Relaxed structures: amorphous Ge30Sb18Te52

A learned potential made each cell by melting and quenching, and DFT then relaxed it at 0 K.

A cell of the glass, with its volume free (Ge30Sb18Te52), relaxed in r2SCAN+rVV10:
100
Lattice="14.7226 0 0 0 14.7226 0 0 0 14.7226" pbc="T T T"
Sb 3.69 8.083 0.021
Sb 10.159 12.242 0.078
Te 12.618 5.308 0.247
Te 2.161 10.471 0.484
Ge 13.575 14.424 0.535
Te 1.243 2.868 0.583
Ge 10.544 6.821 0.861
Te 5.499 1.521 1.121
Te 11.596 9.241 1.093
Ge 7.566 5.11 1.298
Sb 14.212 7.619 1.449
Te 9.467 3.086 1.647
Te 6.669 9.35 1.654
Te 11.182 14.463 2.018
Sb 4.36 11.839 2.262
Ge 5.343 3.946 2.527
Te 2.063 6.305 2.482
Ge 2.77 3.769 2.563
Te 13.946 11.411 2.729
Te 2.387 14.042 2.671
Sb 8.073 1.051 3.128
Te 9.401 6.755 3.304
Sb 14.216 1.724 3.417
Sb 8.563 11.127 3.444
Ge 10.41 9.15 3.473
Ge 12.293 13.068 3.916
Te 12.781 4.104 4.011
Te 6.085 13.245 4.16
Te 13.93 7.498 4.317
Te 3.169 10.219 4.314
Ge 1.765 2.63 4.54
Ge 10.04 3.829 4.511
Te 6.624 2.909 4.673
Ge 1.105 12.243 4.707
Sb 3.757 0.653 4.825
Te 4.954 6.276 4.879
Ge 2.3 7.017 5.153
Te 7.138 9.589 5.343
Sb 12.401 9.668 5.252
Te 10.015 1.23 5.358
Te 13.883 14.541 5.539
Te 10.492 12.212 5.681
Ge 4.907 11.556 5.984
Te 1.454 4.568 6.33
Ge 13.515 5.233 6.425
Te 2.78 13.562 6.895
Sb 8.124 6.679 7.041
Te 0.014 10.809 7.127
Te 9.896 4.493 7.372
Sb 11.333 7.999 7.353
Ge 8.43 2.188 7.458
Te 7.527 13.755 7.462
Sb 5.4 5.702 7.607
Te 4.839 2.814 7.675
Te 12.854 2.802 7.664
Sb 0.578 1.362 7.811
Ge 12.797 12.642 7.798
Sb 7.198 10.913 7.983
Te 3.47 8.809 8.075
Ge 9.773 10.021 8.242
Ge 2.561 11.162 8.828
Sb 5.116 14.404 8.786
Te 0.196 6.579 9.408
Sb 13.302 9.052 9.367
Te 8.205 8.145 9.538
Te 9.895 1.298 9.732
Te 14.179 14.274 9.697
Te 11.303 11.46 9.874
Ge 4.4 3.125 10.233
Te 4.982 11.97 10.239
Ge 12.323 2.511 10.318
Ge 2.356 7.992 10.503
Te 7.389 4.971 10.592
Ge 2.111 14.369 10.566
Te 11.295 4.985 10.783
Te 1.903 2.401 10.939
Ge 4.793 5.477 10.98
Te 1.125 10.444 11.169
Te 6.01 1.178 11.308
Ge 8.366 2.695 11.673
Ge 13.668 5.879 11.869
Ge 7.559 13.139 11.957
Ge 11.646 14.491 12.042
Te 12.389 8.273 12.106
Te 5.064 8.922 12.376
Te 8.839 10.642 12.524
Ge 3.305 11.602 12.874
Ge 10.553 4.105 13.24
Te 1.669 13.87 13.182
Te 1.516 6.812 13.29
Ge 0.044 9.095 13.429
Te 12.937 1.672 13.471
Sb 3.213 1.788 13.593
Te 4.362 4.71 13.559
Te 12.731 12.312 13.597
Te 9.28 14.671 13.592
Te 8.839 6.323 13.651
Ge 6.641 10.357 13.965
Sb 6.806 3.352 14.107
Te 5.829 12.857 14.113

A cell of the glass, with its volume free (Ge30Sb18Te52), relaxed in r2SCAN+rVV10:
100
Lattice="14.8128 0 0 0 14.8128 0 0 0 14.8128" pbc="T T T"
Sb 2.573 13.511 0.089
Sb 1.601 5.861 0.233
Te 3.581 9.69 0.234
Ge 6.665 7.209 0.285
Te 10.355 14.721 0.274
Te 8.259 5.048 0.545
Sb 10.347 11.927 0.655
Te 5.546 13.417 0.738
Te 13.63 8.378 0.813
Ge 14.421 1.009 1.147
Sb 4.591 2.234 1.574
Te 3.868 4.985 1.723
Ge 6.396 10.619 1.8
Sb 14.047 5.478 1.934
Sb 1.742 8.289 1.879
Te 12.758 12.12 2.146
Ge 12.079 0.592 2.206
Te 11.021 3.024 2.485
Te 1.22 14.118 2.669
Ge 8.301 1.518 2.792
Te 6.599 7.836 2.864
Ge 6.818 14.17 2.95
Ge 12.967 9.648 3.084
Te 0.213 3.005 3.173
Te 8.289 11.959 3.341
Te 10.593 6.548 3.539
Ge 4.044 8.202 3.62
Sb 2.858 1.341 3.837
Te 6.497 3.295 3.832
Te 0.51 10.536 4.103
Ge 10.622 9.201 4.17
Te 4.53 10.797 4.154
Te 0.103 6.78 4.333
Ge 11.437 14.703 4.561
Te 4.915 14.379 4.939
Sb 2.29 4.953 4.978
Te 9.324 1.264 5.325
Ge 13.352 3.21 5.324
Te 11.062 12.416 5.71
Te 13.536 0.606 5.981
Sb 11.908 6.048 5.977
Te 7.939 8.623 5.971
Ge 6.245 1.718 6.067
Te 3.843 7.158 6.108
Ge 6.496 11.008 6.216
Ge 2.78 10.356 6.431
Te 11.791 8.91 6.639
Sb 14.154 11.316 6.589
Sb 6.952 5.996 6.742
Te 1.807 12.907 6.764
Ge 8.82 13.374 6.97
Sb 1.873 1.573 7.067
Te 4.179 3.291 7.068
Te 0.486 4.082 7.119
Te 9.674 5.275 7.604
Te 0.762 9.175 8.044
Ge 9.431 8.329 8.282
Te 4.739 10.528 8.318
Te 8.73 11.05 8.694
Te 12.126 2.797 8.936
Te 6.044 14.299 8.854
Ge 13.659 6.667 8.983
Te 10.063 14.662 9.124
Te 6.875 6.851 9.426
Ge 1.828 12.999 9.593
Te 7.4 3.017 9.718
Ge 4.501 8.1 9.694
Te 13.724 12.568 9.675
Te 1.625 0.925 9.86
Sb 4.514 2.044 10.052
Te 1.213 6.502 10.253
Ge 14.462 10.114 10.252
Ge 12.804 4.806 10.445
Ge 6.098 12.103 10.496
Ge 10.106 12.38 10.579
Ge 7.866 0.495 10.656
Te 12.516 8.375 10.809
Sb 12.798 1.38 11.299
Te 10.293 4.986 11.634
Te 3.919 4.389 11.744
Te 5.594 9.274 11.948
Ge 12.215 13.101 11.987
Te 14.467 3.592 12.07
Ge 8.38 9.661 12.124
Te 4.045 13.083 12.126
Sb 6.696 4.264 12.24
Te 1.203 10.005 12.348
Ge 4.655 0.821 12.469
Ge 14.785 7.507 12.451
Te 8.187 12.424 12.515
Sb 10.436 2.295 12.791
Te 12.088 10.755 13.311
Te 14.522 13.919 13.61
Ge 4.475 7.5 13.707
Te 6.756 1.838 13.777
Te 2.625 1.488 14.136
Sb 10.656 6.095 14.326
Ge 14.439 11.346 14.618
Sb 12.194 3.626 14.758
Te 8.412 9.18 14.8

A cell of the glass, with its volume free (Ge30Sb18Te52), relaxed in r2SCAN+rVV10:
100
Lattice="14.8276 0 0 0 14.8276 0 0 0 14.8276" pbc="T T T"
Te 7.142 0.971 0.208
Ge 3.787 8.176 0.252
Te 0.665 11.06 0.592
Ge 4.627 12.573 0.553
Te 12.989 14.56 0.65
Sb 13.941 8.525 0.672
Ge 7.14 11.905 0.665
Te 12.72 5.696 0.911
Sb 0.503 1.33 0.986
Te 6.583 4.983 1.18
Te 11.545 10.032 1.153
Ge 3.223 10.54 1.153
Te 7.199 9.36 1.575
Sb 4.762 2.261 1.756
Ge 3.983 14.437 2.096
Te 10.319 3.124 2.228
Sb 10.188 5.991 2.511
Sb 8.59 0.618 2.623
Te 2.291 3.717 2.594
Te 1.474 14.138 2.717
Te 4.053 6.965 3.309
Te 0.053 8.395 3.33
Te 7.39 12.721 3.323
Sb 14.17 5.637 3.429
Te 13.067 12.364 3.752
Te 3.139 11.077 3.897
Te 13.954 2.04 4.08
Ge 4.915 13.256 4.084
Te 6.844 1.78 4.535
Te 7.733 5.779 4.537
Ge 11.227 3.09 4.917
Te 11.734 6.046 4.889
Sb 3.29 4.824 4.985
Ge 4.339 8.941 4.962
Ge 13.033 14.621 5.097
Te 6.8 9.619 5.416
Te 10.236 9.753 5.503
Te 10.525 0.381 5.608
Ge 8.688 3.574 5.576
Te 2.897 1.232 5.908
Ge 12.486 10.984 5.89
Te 0.813 5.617 6.241
Ge 0.107 2.964 6.59
Sb 4.119 13.64 6.704
Ge 7.666 7.426 6.816
Te 14.506 9.585 6.931
Sb 3.009 8.27 7.178
Sb 5.105 2.853 7.258
Te 14.049 14.245 7.537
Te 12.5 3.436 7.687
Te 5.181 6.518 7.72
Ge 12.377 12.248 8.016
Sb 6.243 0.323 8.074
Ge 11.454 0.915 8.146
Te 7.908 3.862 8.152
Ge 10.23 9.968 8.22
Sb 6.467 11.357 8.327
Te 9.822 12.779 8.387
Ge 1.766 1.6 8.497
Ge 8.835 1.373 8.646
Te 3.733 10.562 8.659
Te 11.335 7.035 8.988
Ge 13.616 10.461 9.235
Te 7.901 9.196 9.397
Te 3.528 3.36 9.54
Te 2.66 14.127 9.715
Sb 13.135 5.183 10.394
Te 2.082 7.174 10.367
Sb 4.851 7.886 10.609
Ge 12.301 8.854 10.562
Sb 5.248 0.144 10.788
Te 0.576 11.186 10.954
Te 10.759 3.688 11.105
Te 6.349 12.359 11.059
Te 8.456 0.979 11.212
Sb 8.836 5.832 11.178
Ge 9.596 13.169 11.206
Te 12.251 14.232 11.233
Te 0.757 1.174 11.525
Te 10.469 10.299 11.792
Te 6.707 3.934 11.921
Ge 2.446 4.983 12.284
Ge 4.847 5.777 12.306
Te 13.584 7.373 12.308
Ge 1.334 8.75 12.504
Te 4.139 9.723 12.875
Te 14.103 3.246 13.094
Sb 14.074 12.714 13.158
Te 3.281 13.194 13.213
Ge 11.431 0.601 13.485
Ge 2.097 0.662 13.738
Te 9.638 6.67 13.74
Sb 7.516 8.617 13.706
Ge 11.443 3.184 13.759
Ge 11.704 11.489 13.828
Te 3.818 2.617 13.88
Ge 5.716 6.769 14.348
Te 9.815 13.386 14.313
Ge 8.171 3.58 14.371
Te 1.759 6.53 14.507

A cell of the glass, with its volume free (Ge30Sb18Te52), relaxed in r2SCAN+rVV10:
100
Lattice="14.6566 0 0 0 14.6566 0 0 0 14.6566" pbc="T T T"
Sb 1.944 5.314 0.183
Te 12.606 4.202 0.369
Sb 8.132 8.321 0.515
Te 5.359 7.668 0.742
Te 2.617 11.984 0.713
Sb 0.267 10.302 0.839
Te 6.949 1.746 1.018
Ge 6.228 4.765 0.978
Te 10.265 11.455 1.105
Ge 9.46 2.42 1.444
Te 0.243 1.051 1.54
Te 12.663 7.627 1.812
Te 3.56 3.947 2.079
Ge 0.307 6.36 2.14
Ge 10.027 4.768 2.299
Te 6.197 11.336 2.343
Te 1.997 8.358 2.694
Ge 8.615 13.049 2.838
Ge 13.606 13.344 3.014
Te 10.528 0.705 3.134
Te 3.411 14.626 3.164
Ge 12.779 2.412 3.345
Te 9.014 8.258 3.272
Ge 11.817 11.461 3.255
Ge 5.505 1.815 3.598
Te 7.753 4.128 3.772
Ge 13.021 9.271 3.85
Te 0.209 4.757 4.245
Ge 6.966 9.633 4.226
Te 1.023 11.971 4.179
Ge 5.078 12.932 4.193
Ge 2.962 5.396 4.382
Te 5.362 7.434 4.559
Ge 0.669 9.35 4.891
Te 9.886 11.903 5.008
Te 6.893 14.604 5.119
Te 13.403 0.462 5.16
Sb 1.478 1.598 5.319
Te 11.288 4.033 5.379
Ge 7.739 6.35 5.367
Ge 9.166 2.256 5.58
Te 4.056 3.319 5.938
Te 4.148 11.046 5.893
Te 11.782 8.378 6.003
Sb 6.995 11.25 6.457
Ge 0.137 12.765 6.652
Ge 6.318 4.626 6.798
Te 2.513 14.216 7.123
Te 1.455 6.918 7.184
Ge 4.819 8.249 7.26
Ge 13.382 6.838 7.482
Ge 12.07 12.472 7.524
Te 10.197 14.506 7.631
Te 0.292 2.91 7.718
Te 7.363 8.889 7.842
Te 7.771 2.803 8.028
Sb 11.979 4.474 8.068
Te 9.647 6.285 8.208
Te 0.558 10.681 8.276
Ge 2.612 4.564 8.435
Te 5.196 5.958 8.838
Ge 3.191 11.666 8.803
Te 6.012 13.132 9.001
Te 10.498 10.418 9.091
Sb 1.314 0.794 9.481
Sb 11.762 1.267 9.473
Ge 1.541 8.258 9.673
Sb 13.447 13.612 9.659
Te 4.023 2.214 9.929
Te 13.18 7.738 10.007
Te 4.053 9.358 10.03
Sb 7.791 5.225 10.285
Ge 10.493 7.905 10.256
Sb 7.347 11.315 10.676
Sb 13.946 4.838 10.96
Te 1.991 5.768 11.036
Te 2.29 12.799 11.31
Te 10.565 4.425 11.447
Sb 13.624 11.353 11.549
Te 9.613 13.035 11.498
Sb 4.834 14.269 11.601
Ge 10.303 1.811 11.73
Te 7.69 1.256 11.809
Te 7.538 7.779 11.797
Sb 10.886 10.53 11.935
Te 0.011 2.15 12.162
Sb 3.197 3.133 12.513
Ge 5.025 7.124 12.703
Te 5.785 4.456 12.875
Sb 3.252 10.446 12.866
Ge 12.339 5.937 12.997
Te 0.799 8.87 13.096
Te 6.019 12.051 13.151
Ge 1.268 14.067 14.045
Sb 8.432 14.104 13.955
Te 3.915 0.863 14.132
Te 13.449 12.638 14.052
Te 10.929 1.019 14.21
Ge 0.268 3.144 14.605
Te 8.93 5.669 14.636

A cell of the glass, with its volume free (Ge30Sb18Te52), relaxed in r2SCAN+rVV10:
100
Lattice="14.6853 0 0 0 14.6853 0 0 0 14.6853" pbc="T T T"
Ge 0.862 6.048 0.073
Ge 0.26 12.923 0.24
Ge 4.466 11.934 0.539
Te 11.828 11.513 0.722
Sb 10.591 14.373 0.824
Ge 9.388 2.289 0.985
Ge 4.615 3.665 1.056
Te 7.547 5.685 1.107
Te 3.061 9.736 1.118
Sb 5.476 8.118 1.2
Te 14.427 9.785 1.627
Te 2.196 2.819 1.736
Te 8.023 13.089 1.847
Te 11.295 3.785 2.04
Ge 3.127 0.234 2.07
Ge 9.447 10.573 2.095
Te 14.506 5.801 2.461
Te 10.965 7.882 2.514
Ge 13.728 1.734 2.626
Te 0.647 13.944 2.799
Ge 6.08 4.42 3.038
Te 3.992 6.442 2.988
Ge 8.501 7.193 3.025
Te 7.931 1.959 3.112
Te 4.853 12.669 3.082
Te 11.639 0.113 3.483
Ge 0.913 8.031 3.478
Te 7.004 9.383 3.457
Sb 12.729 12.092 4.081
Sb 2.43 11.682 4.2
Ge 9.931 3.349 4.392
Te 4.504 1.365 4.516
Te 10.101 11.306 4.77
Sb 2.35 3.28 4.928
Te 8.377 5.674 5.133
Te 14.393 2.264 5.205
Te 12.393 5.464 5.319
Sb 11.073 7.999 5.373
Te 13.775 9.162 5.406
Ge 5.874 7.604 5.487
Ge 9.067 14.217 5.452
Te 3.648 9.35 5.557
Te 1.78 6.249 6.182
Te 6.786 12.759 6.224
Te 13.396 13.324 6.546
Te 2.387 13.471 6.507
Te 7.927 1.879 6.808
Sb 5.38 0.466 7.106
Te 7.562 9.024 7.213
Ge 10.885 13.697 7.205
Ge 11.662 3.375 7.251
Sb 13.958 6.74 7.399
Te 5.538 5.602 7.737
Te 2.75 2.597 7.884
Ge 3.743 10.279 7.973
Ge 6.11 11.029 8.13
Ge 0.11 1.635 8.409
Sb 2.841 5.361 8.648
Ge 2.036 11.912 8.618
Te 9.623 4.605 8.744
Te 10.396 11.6 8.752
Te 11.517 0.921 8.909
Sb 14.197 10.823 8.943
Te 13.734 4.129 8.998
Ge 8.937 1.962 9.414
Ge 6.491 7.623 9.413
Te 11.567 8.047 9.374
Te 0.631 8.327 9.821
Sb 3.728 8.41 9.848
Sb 8.665 13.421 9.961
Te 5.111 13.838 10.349
Sb 9.041 8.519 10.545
Sb 6.669 11.489 10.699
Te 6.435 3.149 10.773
Te 0.681 0.723 10.897
Ge 2.644 12.752 10.967
Ge 10.653 4.771 11.183
Ge 6.502 5.755 11.284
Sb 12.972 6.178 11.303
Ge 12.829 14.182 11.566
Te 13.81 11.573 11.768
Te 3.572 10.325 11.877
Ge 4.544 1.639 12.036
Te 2.747 3.792 12.061
Te 10.446 2.477 12.32
Te 8.943 6.37 12.497
Te 9.842 13.408 12.531
Sb 10.829 10.483 12.74
Te 4.791 6.966 13.026
Ge 0.913 2.176 13.323
Te 13.856 4.279 13.646
Te 12.215 7.831 13.622
Ge 8.093 3.273 13.678
Sb 0.319 8.611 13.795
Te 8.127 9.673 14.027
Sb 7.048 12.297 14.006
Te 2.847 13.848 14.125
Te 13.28 0.38 14.184
Ge 3.266 5.184 14.247
Te 5.878 1.565 14.443

A cell of the glass, with its volume free (Ge30Sb18Te52), relaxed in r2SCAN+rVV10:
100
Lattice="14.8596 0 0 0 14.8596 0 0 0 14.8596" pbc="T T T"
Ge 4.799 10.246 0.234
Te 5.754 1.785 0.253
Te 2.979 4.649 0.282
Te 10.03 14.648 0.364
Te 13.97 6.148 0.468
Te 6.361 6.327 0.583
Te 13.711 12.451 0.596
Ge 6.396 12.936 1.421
Ge 8.595 2.582 1.502
Ge 8.314 8.988 1.499
Sb 3.185 2.159 1.666
Te 9.86 11.184 1.717
Ge 14.77 14.714 1.65
Ge 7.261 4.658 2.42
Te 10.737 4.121 2.515
Ge 11.773 7.3 2.635
Te 5.988 10.534 2.617
Sb 12.572 1.791 2.691
Ge 0.237 2.798 2.682
Sb 3.546 8.1 2.661
Ge 14.557 5.197 2.78
Te 13.133 9.684 3.182
Te 2.004 13.839 3.152
Sb 5.41 14.715 3.259
Te 2.037 10.394 3.534
Te 5.042 4.032 3.743
Te 1.999 6.043 3.817
Te 9.477 8.154 3.966
Te 7.901 0.819 4.275
Ge 7.759 6.201 4.353
Te 12.97 6.01 4.741
Sb 0.161 8.4 4.846
Te 12.736 13.173 4.833
Te 1.191 2.757 5.166
Te 5.815 7.772 5.319
Ge 6.572 2.758 5.462
Ge 4.895 13.307 5.45
Te 8.527 11.231 5.553
Te 11.773 2.507 5.716
Sb 3.744 10.85 5.896
Sb 1.111 14.386 5.865
Sb 11.907 10.735 6.081
Te 8.469 4.449 6.192
Ge 3.633 0.114 6.774
Ge 14.08 2.739 6.841
Ge 7.336 9.305 6.928
Ge 6.864 12.825 6.858
Sb 11.701 14.681 6.967
Ge 4.987 2.175 7.303
Te 14.436 10.098 7.288
Te 3.542 4.402 7.417
Sb 1.74 12.048 7.665
Te 11.262 7.616 7.791
Te 2.561 7.911 7.816
Te 14.115 4.976 8.224
Te 8.064 14.767 8.178
Te 14.092 0.545 8.384
Sb 8.514 7.317 8.402
Te 5.861 10.958 8.457
Sb 5.002 6.514 8.673
Te 11.158 11.972 8.673
Te 3.846 13.901 9.192
Sb 5.821 1.326 9.738
Ge 1.637 3.779 9.759
Sb 12.427 3.496 9.965
Te 7.121 4.106 10.03
Ge 1.422 8.55 10.101
Ge 11.459 7.923 10.464
Ge 13.799 8.934 10.488
Te 8.609 9.135 10.529
Ge 8.8 13.317 10.463
Ge 12.79 11.248 10.629
Te 10.658 0.433 11.024
Te 14.606 2.153 11.321
Te 2.939 10.297 11.279
Te 14.52 13.101 11.321
Te 3.526 2.36 11.433
Te 1.57 6.087 11.429
Sb 4.309 6.801 11.485
Ge 5.18 4.335 11.73
Te 11.936 5.564 11.753
Te 7.003 14.388 12.348
Te 10.843 11.472 12.56
Sb 7.933 7.42 12.788
Ge 9.079 0.947 13.035
Te 14.241 9.063 13.087
Sb 0.98 11.403 13.232
Te 6.738 9.95 13.339
Ge 12.264 13.768 13.416
Te 8.8 3.475 13.683
Sb 0.325 3.299 13.93
Ge 5.396 4.171 14.175
Te 1.613 0.699 14.491
Te 10.263 7.638 14.466
Te 12.708 2.022 14.624
Ge 8.403 12.53 14.642
Ge 11.458 4.573 14.73
Te 4.229 12.737 14.66
Te 2.764 8.609 14.837
Ge 11.768 10.066 14.755
